Relaxed structures from a DFT study of Rh(EtCp)(cod) adsorbed on Rh(211)

They can include metastable forms and reference structures, such as a clean host or a free molecule. Learned potentials proposed many of the starting structures, and made any amorphous part.

A slab (C15H21Rh121), relaxed in rev-vdW-DF2 with the first 60 atoms held:
157
Lattice="13.4753 0 0 -2.6951 13.2031 0 0 0 27.5" pbc="T T F"
Rh 6.738 0 6
Rh -0.27 1.32 6
Rh 6.199 2.641 6
Rh -0.808 3.961 6
Rh 5.66 5.281 6
Rh -1.347 6.601 6
Rh 5.121 7.922 6
Rh -1.887 9.242 6
Rh 4.582 10.562 6
Rh -2.426 11.883 6
Rh 2.156 0.44 6.778
Rh 8.624 1.76 6.778
Rh 1.617 3.081 6.778
Rh 8.085 4.401 6.778
Rh 1.078 5.721 6.778
Rh 7.546 7.042 6.778
Rh 0.539 8.362 6.778
Rh 7.007 9.682 6.778
Rh 0 11.002 6.778
Rh 6.468 12.323 6.778
Rh 11.05 0.88 7.556
Rh 4.043 2.2 7.556
Rh 10.511 3.521 7.556
Rh 3.504 4.841 7.556
Rh 9.972 6.161 7.556
Rh 2.965 7.482 7.556
Rh 9.433 8.802 7.556
Rh 2.426 10.122 7.556
Rh 8.894 11.443 7.556
Rh 1.887 12.763 7.556
Rh 0 0 8.334
Rh 6.468 1.32 8.334
Rh -0.539 2.641 8.334
Rh 5.929 3.961 8.334
Rh -1.078 5.281 8.334
Rh 5.39 6.601 8.334
Rh -1.617 7.922 8.334
Rh 4.851 9.242 8.334
Rh -2.156 10.562 8.334
Rh 4.312 11.883 8.334
Rh 8.894 0.44 9.112
Rh 1.887 1.76 9.112
Rh 8.355 3.081 9.112
Rh 1.347 4.401 9.112
Rh 7.816 5.721 9.112
Rh 0.808 7.042 9.112
Rh 7.277 8.362 9.112
Rh 0.27 9.682 9.112
Rh 6.738 11.002 9.112
Rh -0.269 12.323 9.112
Rh 4.312 0.88 9.89
Rh 10.78 2.2 9.89
Rh 3.773 3.521 9.89
Rh 10.241 4.841 9.89
Rh 3.234 6.161 9.89
Rh 9.702 7.482 9.89
Rh 2.695 8.802 9.89
Rh 9.163 10.122 9.89
Rh 2.156 11.443 9.89
Rh 8.624 12.763 9.89
Rh 13.186 1.316 10.639
Rh 5.106 7.921 10.648
Rh 4.568 10.559 10.646
Rh 4.03 13.2 10.642
Rh 6.178 2.638 10.65
Rh 12.646 3.958 10.654
Rh 5.642 5.281 10.652
Rh 12.106 6.606 10.659
Rh 11.561 9.25 10.67
Rh 11.024 11.875 10.669
Rh 2.126 0.423 11.397
Rh 8.593 1.755 11.392
Rh 1.583 3.078 11.391
Rh 8.059 4.395 11.393
Rh 1.033 5.724 11.409
Rh 7.519 7.032 11.397
Rh 0.492 8.374 11.439
Rh 6.977 9.671 11.398
Rh -0.036 10.987 11.413
Rh 6.443 12.311 11.395
Rh 11.045 0.88 12.177
Rh 4.037 2.204 12.165
Rh 10.506 3.523 12.183
Rh 3.503 4.845 12.171
Rh 9.969 6.154 12.168
Rh 2.948 7.481 12.169
Rh 9.426 8.788 12.206
Rh 2.403 10.111 12.175
Rh 8.893 11.423 12.203
Rh 1.895 12.764 12.159
Rh 13.466 0.036 13.009
Rh 6.467 1.32 13.026
Rh -0.539 2.65 13.016
Rh 5.931 3.963 13.036
Rh 5.386 6.603 13.036
Rh 11.856 7.909 13.037
Rh 4.825 9.249 13.033
Rh 4.307 11.887 13.018
Rh -1.077 5.276 13.056
Rh -2.152 10.613 13.152
Rh 8.86 0.43 13.686
Rh 1.885 1.77 13.694
Rh 8.334 3.072 13.685
Rh 1.356 4.392 13.695
Rh 7.803 5.711 13.691
Rh 7.223 8.352 13.687
Rh 6.702 10.991 13.693
Rh -0.229 12.374 13.686
Rh 0.781 7.037 13.751
Rh 0.247 9.68 13.893
Rh 4.295 0.902 14.408
Rh 10.71 2.15 14.405
Rh 3.733 3.514 14.409
Rh 3.187 6.15 14.409
Rh 9.635 7.444 14.417
Rh 2.68 8.774 14.418
Rh 2.208 11.461 14.401
Rh 8.526 12.767 14.404
Rh 10.187 4.787 14.483
Rh 9.108 10.038 14.478
Rh 11.937 6.661 15.406
C -2.07 10.948 15.374
C -0.62 10.764 15.581
H 10.993 11.943 15.568
H 12.544 3.129 15.829
H 0.535 4.933 15.77
C 10.706 9.764 15.918
C -0.401 9.388 15.957
H -0.005 11.58 15.993
C -1.705 8.736 16.217
C -0.347 5.064 16.426
H 8.57 10.208 16.386
H 0.473 9.075 16.531
C 10.095 4.739 16.574
H 9.478 6.771 16.645
C 12.471 3.749 16.747
H 9.028 4.474 16.692
C 10.378 6.158 16.878
C 9.561 9.938 16.904
H 10.611 2.707 17.062
H 0.551 6.872 17.098
C 11.01 3.725 17.232
C -0.331 6.23 17.206
H 11.694 8.415 17.261
H 9.343 8.967 17.372
H -0.366 3.232 17.492
H 9.86 12.022 17.503
C 9.783 11.026 17.962
H 10.971 3.874 18.33
C 10.858 6.501 18.297
C -1.099 6.341 18.51
H 10.564 7.536 18.527
H 10.714 10.832 18.519
H 8.947 11.046 18.675
H 10.293 5.877 19.013
H -0.887 5.443 19.117
H -0.712 7.192 19.091

A slab (C15H21Rh121), relaxed in rev-vdW-DF2 with the first 60 atoms held:
157
Lattice="13.4753 0 0 -2.6951 13.2031 0 0 0 27.5" pbc="T T F"
Rh 6.738 0 6
Rh -0.27 1.32 6
Rh 6.199 2.641 6
Rh -0.808 3.961 6
Rh 5.66 5.281 6
Rh -1.347 6.601 6
Rh 5.121 7.922 6
Rh -1.887 9.242 6
Rh 4.582 10.562 6
Rh -2.426 11.883 6
Rh 2.156 0.44 6.778
Rh 8.624 1.76 6.778
Rh 1.617 3.081 6.778
Rh 8.085 4.401 6.778
Rh 1.078 5.721 6.778
Rh 7.546 7.042 6.778
Rh 0.539 8.362 6.778
Rh 7.007 9.682 6.778
Rh 0 11.002 6.778
Rh 6.468 12.323 6.778
Rh 11.05 0.88 7.556
Rh 4.043 2.2 7.556
Rh 10.511 3.521 7.556
Rh 3.504 4.841 7.556
Rh 9.972 6.161 7.556
Rh 2.965 7.482 7.556
Rh 9.433 8.802 7.556
Rh 2.426 10.122 7.556
Rh 8.894 11.443 7.556
Rh 1.887 12.763 7.556
Rh 0 0 8.334
Rh 6.468 1.32 8.334
Rh -0.539 2.641 8.334
Rh 5.929 3.961 8.334
Rh -1.078 5.281 8.334
Rh 5.39 6.601 8.334
Rh -1.617 7.922 8.334
Rh 4.851 9.242 8.334
Rh -2.156 10.562 8.334
Rh 4.312 11.883 8.334
Rh 8.894 0.44 9.112
Rh 1.887 1.76 9.112
Rh 8.355 3.081 9.112
Rh 1.347 4.401 9.112
Rh 7.816 5.721 9.112
Rh 0.808 7.042 9.112
Rh 7.277 8.362 9.112
Rh 0.27 9.682 9.112
Rh 6.738 11.002 9.112
Rh -0.269 12.323 9.112
Rh 4.312 0.88 9.89
Rh 10.78 2.2 9.89
Rh 3.773 3.521 9.89
Rh 10.241 4.841 9.89
Rh 3.234 6.161 9.89
Rh 9.702 7.482 9.89
Rh 2.695 8.802 9.89
Rh 9.163 10.122 9.89
Rh 2.156 11.443 9.89
Rh 8.624 12.763 9.89
Rh 12.112 6.599 10.647
Rh 5.095 7.916 10.648
Rh 11.57 9.243 10.649
Rh 13.19 1.316 10.652
Rh 6.175 2.634 10.654
Rh 12.649 3.954 10.651
Rh 5.633 5.271 10.655
Rh 4.553 10.559 10.657
Rh 11.033 11.882 10.65
Rh 4.017 13.201 10.654
Rh 2.128 0.435 11.396
Rh 8.59 1.751 11.392
Rh 1.587 3.086 11.404
Rh 8.049 4.391 11.391
Rh 1.054 5.716 11.405
Rh 7.517 7.033 11.384
Rh 0.515 8.359 11.4
Rh 6.977 9.679 11.384
Rh -0.025 10.988 11.403
Rh 6.435 12.317 11.392
Rh 11.05 0.884 12.177
Rh 4.036 2.212 12.183
Rh 10.509 3.523 12.174
Rh 3.49 4.868 12.224
Rh 9.972 6.16 12.172
Rh 2.956 7.485 12.213
Rh 9.44 8.803 12.169
Rh 2.425 10.103 12.216
Rh 8.9 11.444 12.175
Rh 1.884 12.753 12.185
Rh 0.002 0.004 13.039
Rh 6.465 1.323 13.037
Rh 12.928 2.634 13.034
Rh 5.929 3.964 13.043
Rh -1.076 5.282 13.016
Rh 5.403 6.604 12.99
Rh -1.618 7.926 13.007
Rh 4.867 9.25 12.99
Rh 11.311 10.574 13.032
Rh 4.319 11.889 13.04
Rh 8.883 0.438 13.694
Rh 1.871 1.761 13.699
Rh 8.339 3.077 13.69
Rh 1.332 4.396 13.709
Rh 7.809 5.718 13.684
Rh 0.769 7.037 13.704
Rh 7.293 8.365 13.671
Rh 0.259 9.681 13.697
Rh 6.741 11.011 13.689
Rh -0.284 12.324 13.697
Rh 4.251 0.873 14.415
Rh 10.718 2.188 14.412
Rh 3.712 3.494 14.425
Rh 10.179 4.816 14.414
Rh 9.642 7.474 14.411
Rh 9.111 10.114 14.413
Rh 2.094 11.454 14.426
Rh 8.571 12.756 14.414
Rh 3.23 6.163 14.544
Rh 2.685 8.849 14.587
H 5.385 9.151 15.426
H 11.896 5.428 15.71
H 5.63 6.543 15.699
C 4.545 8.52 15.744
H -0.826 8.839 15.677
C 4.672 7.051 15.853
H 10.883 7.431 16.195
Rh 1.308 7.248 16.284
H 0.542 4.631 16.422
H 3.694 11.106 16.441
C -0.627 8.2 16.555
C 3.556 8.977 16.675
C 12.142 5.758 16.751
C 3.715 6.627 16.844
C 0.141 5.512 16.941
C 11.737 7.23 16.895
H 3.759 5.663 17.348
H 0.711 9.693 17.276
C 3.547 10.367 17.254
H 11.555 5.109 17.429
C 3.053 7.797 17.393
C 0.277 8.714 17.506
H 2.568 10.587 17.709
H 5.649 10.389 17.843
H 11.34 7.448 17.901
C 0.857 6.014 18.043
H 1.786 5.497 18.299
C 4.661 10.548 18.298
H 2.778 7.857 18.447
H 4.637 11.565 18.715
C 0.265 8.327 18.965
H 4.548 9.834 19.128
C 0.21 6.798 19.177
H -0.834 6.468 19.294
H 1.166 8.738 19.448
H -0.587 8.819 19.472
H 0.714 6.543 20.121

A slab (C15H21Rh121), relaxed in rev-vdW-DF2 with the first 60 atoms held:
157
Lattice="13.4753 0 0 -2.6951 13.2031 0 0 0 27.5" pbc="T T F"
Rh 6.738 0 6
Rh -0.27 1.32 6
Rh 6.199 2.641 6
Rh -0.808 3.961 6
Rh 5.66 5.281 6
Rh -1.347 6.601 6
Rh 5.121 7.922 6
Rh -1.887 9.242 6
Rh 4.582 10.562 6
Rh -2.426 11.883 6
Rh 2.156 0.44 6.778
Rh 8.624 1.76 6.778
Rh 1.617 3.081 6.778
Rh 8.085 4.401 6.778
Rh 1.078 5.721 6.778
Rh 7.546 7.042 6.778
Rh 0.539 8.362 6.778
Rh 7.007 9.682 6.778
Rh 0 11.002 6.778
Rh 6.468 12.323 6.778
Rh 11.05 0.88 7.556
Rh 4.043 2.2 7.556
Rh 10.511 3.521 7.556
Rh 3.504 4.841 7.556
Rh 9.972 6.161 7.556
Rh 2.965 7.482 7.556
Rh 9.433 8.802 7.556
Rh 2.426 10.122 7.556
Rh 8.894 11.443 7.556
Rh 1.887 12.763 7.556
Rh 0 0 8.334
Rh 6.468 1.32 8.334
Rh -0.539 2.641 8.334
Rh 5.929 3.961 8.334
Rh -1.078 5.281 8.334
Rh 5.39 6.601 8.334
Rh -1.617 7.922 8.334
Rh 4.851 9.242 8.334
Rh -2.156 10.562 8.334
Rh 4.312 11.883 8.334
Rh 8.894 0.44 9.112
Rh 1.887 1.76 9.112
Rh 8.355 3.081 9.112
Rh 1.347 4.401 9.112
Rh 7.816 5.721 9.112
Rh 0.808 7.042 9.112
Rh 7.277 8.362 9.112
Rh 0.27 9.682 9.112
Rh 6.738 11.002 9.112
Rh -0.269 12.323 9.112
Rh 4.312 0.88 9.89
Rh 10.78 2.2 9.89
Rh 3.773 3.521 9.89
Rh 10.241 4.841 9.89
Rh 3.234 6.161 9.89
Rh 9.702 7.482 9.89
Rh 2.695 8.802 9.89
Rh 9.163 10.122 9.89
Rh 2.156 11.443 9.89
Rh 8.624 12.763 9.89
Rh 6.175 2.635 10.648
Rh 4.024 13.195 10.643
Rh 13.184 1.316 10.653
Rh 12.645 3.96 10.654
Rh 5.641 5.284 10.658
Rh 12.114 6.599 10.655
Rh 5.103 7.919 10.655
Rh 11.577 9.239 10.653
Rh 4.563 10.552 10.657
Rh 11.028 11.878 10.655
Rh 2.121 0.437 11.399
Rh 8.593 1.757 11.389
Rh 1.589 3.076 11.396
Rh 8.054 4.408 11.401
Rh 1.052 5.712 11.401
Rh 0.519 8.35 11.396
Rh 6.984 9.662 11.43
Rh -0.023 10.999 11.39
Rh 6.439 12.306 11.397
Rh 7.511 7.06 11.456
Rh 11.049 0.875 12.174
Rh 4.034 2.204 12.183
Rh 10.51 3.534 12.176
Rh 3.497 4.841 12.184
Rh 9.955 6.182 12.192
Rh 2.965 7.455 12.212
Rh 9.433 8.802 12.184
Rh 2.426 10.117 12.183
Rh 8.895 11.422 12.192
Rh 1.879 12.769 12.18
Rh 6.465 1.315 13.017
Rh -0.538 2.643 13.035
Rh 5.938 3.917 12.988
Rh -1.079 5.295 13.049
Rh 11.847 7.933 13.025
Rh 4.847 9.235 13.011
Rh -2.144 10.559 13.03
Rh 4.3 11.888 13.027
Rh 10.77 13.192 13.033
Rh 5.405 6.605 13.058
Rh 8.869 0.446 13.689
Rh 1.871 1.761 13.689
Rh 8.356 3.062 13.696
Rh 1.325 4.4 13.692
Rh 7.785 5.679 13.74
Rh 0.788 7.046 13.696
Rh 0.253 9.681 13.692
Rh 6.707 11.043 13.68
Rh -0.288 12.321 13.692
Rh 7.233 8.389 13.94
Rh 4.258 0.85 14.416
Rh 10.729 2.189 14.41
Rh 10.188 4.804 14.412
Rh 2.617 8.809 14.422
Rh 9.162 10.176 14.447
Rh 2.092 11.428 14.412
Rh 8.557 12.801 14.406
Rh 3.674 3.482 14.511
Rh 3.221 6.211 14.483
Rh 9.671 7.458 14.453
Rh 5.551 5.179 15.268
H 7.239 3.157 15.93
H 4.905 9.266 16.039
H 5.586 10.893 16.007
C 7.338 7.908 16.084
C 7.048 9.307 16.113
H 5.398 1.709 16.165
H 2.965 5.94 16.34
H 6.575 7.149 16.286
C 8.78 7.697 16.342
C 8.318 10.014 16.371
C 6.397 3.54 16.53
C 9.365 9.026 16.485
C 5.709 9.893 16.467
H 2.256 3.788 16.647
C 3.355 3.854 16.568
C 3.859 5.252 16.607
H 9.143 6.843 16.923
H 10.345 9.212 16.921
H 8.343 10.991 16.862
C 5.473 2.453 17
H 7.583 5.241 16.976
C 6.595 4.793 17.132
C 4.05 2.828 17.444
H 3.445 1.907 17.458
H 4.54 6.962 17.699
H 5.981 1.9 17.815
C 4.431 5.883 17.887
C 5.54 10.01 17.99
H 4.543 10.408 18.231
C 5.794 5.302 18.317
H 6.291 10.684 18.428
H 4.061 3.198 18.487
H 5.644 9.027 18.475
H 3.691 5.785 18.707
H 6.37 6.083 18.836
H 5.658 4.487 19.046

A slab (C15H21Rh121), relaxed in rev-vdW-DF2 with the first 60 atoms held:
157
Lattice="13.4753 0 0 -2.6951 13.2031 0 0 0 27.5" pbc="T T F"
Rh 6.738 0 6
Rh -0.27 1.32 6
Rh 6.199 2.641 6
Rh -0.808 3.961 6
Rh 5.66 5.281 6
Rh -1.347 6.601 6
Rh 5.121 7.922 6
Rh -1.887 9.242 6
Rh 4.582 10.562 6
Rh -2.426 11.883 6
Rh 2.156 0.44 6.778
Rh 8.624 1.76 6.778
Rh 1.617 3.081 6.778
Rh 8.085 4.401 6.778
Rh 1.078 5.721 6.778
Rh 7.546 7.042 6.778
Rh 0.539 8.362 6.778
Rh 7.007 9.682 6.778
Rh 0 11.002 6.778
Rh 6.468 12.323 6.778
Rh 11.05 0.88 7.556
Rh 4.043 2.2 7.556
Rh 10.511 3.521 7.556
Rh 3.504 4.841 7.556
Rh 9.972 6.161 7.556
Rh 2.965 7.482 7.556
Rh 9.433 8.802 7.556
Rh 2.426 10.122 7.556
Rh 8.894 11.443 7.556
Rh 1.887 12.763 7.556
Rh 0 0 8.334
Rh 6.468 1.32 8.334
Rh -0.539 2.641 8.334
Rh 5.929 3.961 8.334
Rh -1.078 5.281 8.334
Rh 5.39 6.601 8.334
Rh -1.617 7.922 8.334
Rh 4.851 9.242 8.334
Rh -2.156 10.562 8.334
Rh 4.312 11.883 8.334
Rh 8.894 0.44 9.112
Rh 1.887 1.76 9.112
Rh 8.355 3.081 9.112
Rh 1.347 4.401 9.112
Rh 7.816 5.721 9.112
Rh 0.808 7.042 9.112
Rh 7.277 8.362 9.112
Rh 0.27 9.682 9.112
Rh 6.738 11.002 9.112
Rh -0.269 12.323 9.112
Rh 4.312 0.88 9.89
Rh 10.78 2.2 9.89
Rh 3.773 3.521 9.89
Rh 10.241 4.841 9.89
Rh 3.234 6.161 9.89
Rh 9.702 7.482 9.89
Rh 2.695 8.802 9.89
Rh 9.163 10.122 9.89
Rh 2.156 11.443 9.89
Rh 8.624 12.763 9.89
Rh 13.183 1.313 10.652
Rh 6.182 2.638 10.653
Rh 12.644 3.953 10.652
Rh 5.645 5.278 10.656
Rh 12.103 6.599 10.651
Rh 5.104 7.92 10.652
Rh 11.562 9.242 10.654
Rh 4.565 10.559 10.654
Rh 11.025 11.878 10.654
Rh 4.027 13.199 10.654
Rh 2.121 0.431 11.393
Rh 8.593 1.758 11.402
Rh 1.582 3.071 11.39
Rh 8.057 4.397 11.423
Rh 1.054 5.716 11.383
Rh 7.521 7.043 11.392
Rh 0.509 8.358 11.388
Rh 6.98 9.666 11.403
Rh -0.032 10.996 11.393
Rh 6.439 12.317 11.397
Rh 11.041 0.892 12.186
Rh 4.039 2.201 12.173
Rh 10.495 3.539 12.212
Rh 3.504 4.841 12.172
Rh 9.962 6.159 12.202
Rh 2.977 7.481 12.175
Rh 9.432 8.777 12.21
Rh 2.429 10.122 12.176
Rh 8.892 11.429 12.181
Rh 1.887 12.765 12.176
Rh 13.47 0.001 13.038
Rh 6.466 1.321 13.027
Rh 12.934 2.643 13.031
Rh 5.923 3.953 13.031
Rh -1.052 5.286 12.981
Rh 5.404 6.601 13.037
Rh -1.609 7.932 13.006
Rh 4.85 9.246 13.037
Rh -2.154 10.565 13.04
Rh 4.313 11.886 13.044
Rh 8.877 0.441 13.696
Rh 1.865 1.752 13.688
Rh 1.336 4.402 13.683
Rh 7.793 5.709 13.739
Rh 0.813 7.048 13.681
Rh 7.268 8.354 13.705
Rh 0.264 9.681 13.691
Rh 6.722 10.999 13.697
Rh -0.284 12.318 13.693
Rh 8.348 3.096 13.759
Rh 4.25 0.861 14.409
Rh 10.733 2.152 14.43
Rh 3.693 3.504 14.404
Rh 3.174 6.153 14.41
Rh 2.64 8.792 14.415
Rh 9.096 10.122 14.415
Rh 2.098 11.43 14.413
Rh 8.564 12.742 14.413
Rh 10.29 4.808 14.524
Rh 9.693 7.466 14.506
H 5.545 5.429 15.64
H -0.753 5.823 15.679
H 5.792 1.987 15.922
C 11.672 5.962 15.941
H -0.264 3.502 15.961
Rh 8.053 4.597 16.08
C 11.072 7.29 16.089
H 11.668 8.207 16.103
H 8.115 1.895 16.455
H 4.262 3.642 16.479
C 5.952 4.972 16.554
C 10.88 4.99 16.632
C 9.79 7.101 16.707
C 6.025 2.444 16.909
H 10.933 2.833 16.879
C 7.514 2.654 16.973
C -0.511 3.55 17.036
H 6.869 6.839 17.039
C 5.218 3.745 17.057
C 9.663 5.68 17.114
H 9.229 7.889 17.211
C 11.464 3.735 17.256
C 6.739 5.802 17.369
H -0.173 2.606 17.488
H 0.067 4.373 17.484
H 5.721 1.699 17.67
C 8.139 3.405 17.978
H 4.889 3.9 18.098
H 9.192 3.192 18.158
H 9.381 5.517 18.158
H 11.258 3.768 18.343
C 6.976 5.534 18.835
C 7.398 4.073 19.126
H 7.75 6.226 19.203
H 6.514 3.469 19.382
H 6.063 5.787 19.407
H 8.04 4.057 20.02

A slab (C15H21Rh121), relaxed in rev-vdW-DF2 with the first 60 atoms held:
157
Lattice="13.4753 0 0 -2.6951 13.2031 0 0 0 27.5" pbc="T T F"
Rh 6.738 0 6
Rh -0.27 1.32 6
Rh 6.199 2.641 6
Rh -0.808 3.961 6
Rh 5.66 5.281 6
Rh -1.347 6.601 6
Rh 5.121 7.922 6
Rh -1.887 9.242 6
Rh 4.582 10.562 6
Rh -2.426 11.883 6
Rh 2.156 0.44 6.778
Rh 8.624 1.76 6.778
Rh 1.617 3.081 6.778
Rh 8.085 4.401 6.778
Rh 1.078 5.721 6.778
Rh 7.546 7.042 6.778
Rh 0.539 8.362 6.778
Rh 7.007 9.682 6.778
Rh 0 11.002 6.778
Rh 6.468 12.323 6.778
Rh 11.05 0.88 7.556
Rh 4.043 2.2 7.556
Rh 10.511 3.521 7.556
Rh 3.504 4.841 7.556
Rh 9.972 6.161 7.556
Rh 2.965 7.482 7.556
Rh 9.433 8.802 7.556
Rh 2.426 10.122 7.556
Rh 8.894 11.443 7.556
Rh 1.887 12.763 7.556
Rh 0 0 8.334
Rh 6.468 1.32 8.334
Rh -0.539 2.641 8.334
Rh 5.929 3.961 8.334
Rh -1.078 5.281 8.334
Rh 5.39 6.601 8.334
Rh -1.617 7.922 8.334
Rh 4.851 9.242 8.334
Rh -2.156 10.562 8.334
Rh 4.312 11.883 8.334
Rh 8.894 0.44 9.112
Rh 1.887 1.76 9.112
Rh 8.355 3.081 9.112
Rh 1.347 4.401 9.112
Rh 7.816 5.721 9.112
Rh 0.808 7.042 9.112
Rh 7.277 8.362 9.112
Rh 0.27 9.682 9.112
Rh 6.738 11.002 9.112
Rh -0.269 12.323 9.112
Rh 4.312 0.88 9.89
Rh 10.78 2.2 9.89
Rh 3.773 3.521 9.89
Rh 10.241 4.841 9.89
Rh 3.234 6.161 9.89
Rh 9.702 7.482 9.89
Rh 2.695 8.802 9.89
Rh 9.163 10.122 9.89
Rh 2.156 11.443 9.89
Rh 8.624 12.763 9.89
Rh 13.185 1.313 10.64
Rh 12.644 3.951 10.645
Rh 5.11 7.921 10.648
Rh 4.573 10.557 10.644
Rh 4.023 13.199 10.65
Rh 6.181 2.64 10.651
Rh 5.644 5.281 10.652
Rh 12.102 6.599 10.661
Rh 11.567 9.246 10.662
Rh 11.028 11.872 10.664
Rh 2.125 0.429 11.388
Rh 8.589 1.759 11.394
Rh 1.584 3.079 11.39
Rh 8.06 4.405 11.402
Rh 1.034 5.722 11.401
Rh 7.522 7.032 11.406
Rh 0.497 8.358 11.413
Rh 6.979 9.669 11.4
Rh -0.038 10.986 11.413
Rh 6.435 12.316 11.39
Rh 11.04 0.889 12.181
Rh 4.043 2.206 12.169
Rh 10.499 3.533 12.188
Rh 3.504 4.844 12.168
Rh 9.971 6.17 12.201
Rh 2.953 7.48 12.168
Rh 9.445 8.778 12.194
Rh 2.406 10.113 12.174
Rh 8.892 11.446 12.172
Rh 1.877 12.759 12.172
Rh -0.003 0.024 13.011
Rh 6.46 1.317 13.03
Rh -0.538 2.643 13.007
Rh 5.936 3.966 13.036
Rh -1.074 5.258 13.031
Rh 5.391 6.597 13.037
Rh -1.611 7.897 13.048
Rh 4.823 9.244 13.031
Rh 4.292 11.882 13.025
Rh -2.16 10.595 13.191
Rh 8.854 0.432 13.681
Rh 1.883 1.767 13.691
Rh 8.324 3.075 13.687
Rh 1.362 4.39 13.686
Rh 7.824 5.732 13.717
Rh 0.791 7.033 13.747
Rh 7.228 8.34 13.703
Rh 6.686 11.001 13.684
Rh -0.248 12.36 13.694
Rh 0.239 9.641 13.8
Rh 4.276 0.887 14.415
Rh 10.7 2.156 14.405
Rh 3.736 3.512 14.41
Rh 3.196 6.15 14.406
Rh 2.655 8.782 14.419
Rh 9.021 10.125 14.383
Rh 2.127 11.438 14.412
Rh 8.54 12.775 14.399
Rh 10.209 4.765 14.492
Rh 9.705 7.559 14.53
Rh 12.039 6.527 15.398
C -1.827 10.757 15.351
C -0.84 9.687 15.638
H -1.514 11.798 15.565
H 12.774 2.999 15.698
H 0.71 4.848 15.656
C 10.331 10.36 15.933
C -1.602 8.531 16.219
C 10.434 8.908 16.2
H 0.045 9.986 16.226
C -0.175 4.941 16.325
H 9.549 12.285 16.523
C 12.701 3.595 16.632
C 10.291 4.519 16.587
H 9.236 4.215 16.724
H 9.609 6.495 16.766
H 10.883 2.475 16.934
C 10.538 5.928 16.935
H 0.703 6.755 17.023
H 9.785 8.525 16.997
C 9.697 11.274 16.972
C -0.147 6.075 17.148
C 11.255 3.499 17.151
H -1.232 8.274 17.22
H 8.697 10.9 17.245
H -0.096 3.084 17.346
H -1.918 11.826 17.986
C 10.568 11.412 18.231
H 11.237 3.581 18.256
C 11.093 6.293 18.316
C -0.867 6.094 18.481
H 10.847 7.348 18.509
H 10.718 10.434 18.712
H -0.654 5.144 19.001
H 10.089 12.081 18.96
H 10.535 5.716 19.079
H -0.451 6.887 19.12
